Relaxed crystal structures

Cu3SbS3 (Pnma), relaxed in HSE06+D3:
{"group": "Pnma", "cell": {"a": 7.538, "b": 9.991, "c": 6.446}, "sites": [["Cu", "8d", 0.0848, 0.0381, 0.7683], ["Cu", "4c", 0.1983, 0.25, 0.5745], ["Sb", "4c", 0.2539, 0.25, 0.1055], ["S", "4c", 0.0051, 0.25, 0.8635], ["S", "8d", 0.163, 0.0684, 0.3437]]}

Cu3AlTe3 (Pnma), relaxed in r2SCAN:
{"group": "Pnma", "cell": {"a": 8.405, "b": 11.493, "c": 7.159}, "sites": [["Cu", "8d", 0.066, 0.0653, 0.6484], ["Al", "4c", 0.2115, 0.25, 0.5259], ["Cu", "4c", 0.1403, 0.25, 0.1702], ["Te", "4c", 0.0142, 0.25, 0.845], ["Te", "8d", 0.195, 0.0566, 0.3177]]}

ZnAl2Te4 (Pnma), relaxed in HSE06+D3:
{"group": "Pnma", "cell": {"a": 14.412, "b": 8.268, "c": 6.833}, "sites": [["Al", "8d", 0.1708, 0.5029, 0.3687], ["Zn", "4c", 0.4101, 0.25, 0.3638], ["Te", "8d", 0.3413, 0.5243, 0.2483], ["Te", "4c", 0.093, 0.25, 0.213], ["Te", "4c", 0.0726, 0.75, 0.2548]]}

Si2As4Se (Pnma), relaxed in HSE06+D3:
{"group": "Pnma", "cell": {"a": 14.982, "b": 7.2, "c": 6.073}, "sites": [["Si", "8d", 0.1854, 0.5031, 0.4653], ["As", "4c", 0.4098, 0.25, 0.4447], ["As", "8d", 0.3341, 0.5388, 0.3503], ["Se", "4c", 0.113, 0.25, 0.3209], ["As", "4c", 0.0905, 0.75, 0.3526]]}

Cu3BSe3 (Pnma), relaxed in HSE06+D3:
{"group": "Pnma", "cell": {"a": 7.654, "b": 10.1, "c": 6.401}, "sites": [["Cu", "8d", 0.1082, 0.0485, 0.6413], ["Cu", "4c", 0.305, 0.25, 0.4923], ["B", "4c", 0.1077, 0.25, 0.1258], ["Se", "4c", 0.072, 0.25, 0.8265], ["Se", "8d", 0.1533, 0.0818, 0.2709]]}

LaCu3Se3 (Pnma), relaxed in HSE06+D3:
{"group": "Pnma", "cell": {"a": 7.972, "b": 10.213, "c": 6.472}, "sites": [["Cu", "8d", 0.0953, 0.0453, 0.742], ["Cu", "4c", 0.2201, 0.25, 0.5742], ["La", "4c", 0.3515, 0.25, 0.0698], ["Se", "4c", 0.014, 0.25, 0.8809], ["Se", "8d", 0.1604, 0.0646, 0.3485]]}

LaCu3S3 (Pnma), relaxed in HSE06+D3:
{"group": "Pnma", "cell": {"a": 7.58, "b": 9.849, "c": 6.317}, "sites": [["Cu", "8d", 0.0891, 0.0401, 0.758], ["Cu", "4c", 0.2248, 0.25, 0.5703], ["La", "4c", 0.3454, 0.25, 0.071], ["S", "4c", 0.0149, 0.25, 0.8652], ["S", "8d", 0.1623, 0.0661, 0.3506]]}

LiLaCu2Se3 (Pnma), relaxed in HSE06+D3:
{"group": "Pnma", "cell": {"a": 7.942, "b": 10.291, "c": 6.487}, "sites": [["Cu", "8d", 0.0902, 0.0438, 0.739], ["Li", "4c", 0.2379, 0.25, 0.5888], ["La", "4c", 0.3667, 0.25, 0.0873], ["Se", "4c", 0.0311, 0.25, 0.8825], ["Se", "8d", 0.1658, 0.0669, 0.3576]]}

SrCu2ZnSe3 (Pnma), relaxed in r2SCAN:
{"group": "Pnma", "cell": {"a": 8.12, "b": 10.358, "c": 7.207}, "sites": [["Cu", "8d", 0.1006, 0.048, 0.6984], ["Zn", "4c", 0.2435, 0.25, 0.5459], ["Sr", "4c", 0.3374, 0.25, 0.0607], ["Se", "4c", 0.0215, 0.25, 0.8362], ["Se", "8d", 0.1709, 0.0603, 0.3542]]}

LaCu3SeS2 (Pnma), relaxed in HSE06+D3:
{"group": "Pnma", "cell": {"a": 7.737, "b": 9.992, "c": 6.291}, "sites": [["Cu", "8d", 0.093, 0.0366, 0.7498], ["Cu", "4c", 0.2118, 0.25, 0.5705], ["La", "4c", 0.3507, 0.25, 0.0863], ["Se", "4c", 0.0114, 0.25, 0.8831], ["S", "8d", 0.1604, 0.0647, 0.3531]]}

YCu3S3 (Pnma), relaxed in r2SCAN:
{"group": "Pnma", "cell": {"a": 7.208, "b": 10.257, "c": 6.509}, "sites": [["Cu", "8d", 0.1112, 0.0468, 0.6984], ["Cu", "4c", 0.26, 0.25, 0.5387], ["Y", "4c", 0.3519, 0.25, 0.0766], ["S", "4c", 0.0457, 0.25, 0.8294], ["S", "8d", 0.1573, 0.0796, 0.3258]]}

NdCu3Se2S (Pnma), relaxed in HSE06+D3:
{"group": "Pnma", "cell": {"a": 7.703, "b": 10.201, "c": 6.486}, "sites": [["Cu", "8d", 0.1055, 0.0534, 0.728], ["Cu", "4c", 0.2482, 0.25, 0.5526], ["Nd", "4c", 0.3471, 0.25, 0.0501], ["S", "4c", 0.026, 0.25, 0.8502], ["Se", "8d", 0.1548, 0.0715, 0.3301]]}

YCu3Se3 (Pnma), relaxed in HSE06+D3:
{"group": "Pnma", "cell": {"a": 7.498, "b": 10.61, "c": 6.542}, "sites": [["Cu", "8d", 0.114, 0.0503, 0.6815], ["Cu", "4c", 0.2569, 0.25, 0.5326], ["Y", "4c", 0.3651, 0.25, 0.0722], ["Se", "4c", 0.0475, 0.25, 0.8375], ["Se", "8d", 0.1521, 0.08, 0.3059]]}

LaCu3S3 (R-3), relaxed in HSE06+D3:
{"group": "R-3", "cell": {"a": 6.686, "c": 19.592}, "sites": [["La", "6c", 0, 0, 0.1666], ["S", "18f", 0.3335, 0.3395, 0.0792], ["Cu", "18f", 0.3264, 0.3337, 0.9577]]}

LaCu3S3 (R-3c), relaxed in HSE06+D3:
{"group": "R-3c", "cell": {"a": 8.143, "c": 12.283}, "sites": [["La", "6b", 0, 0, 0], ["Cu", "18e", 0.1833, 0, 0.25], ["S", "18e", 0.6738, 0, 0.25]]}
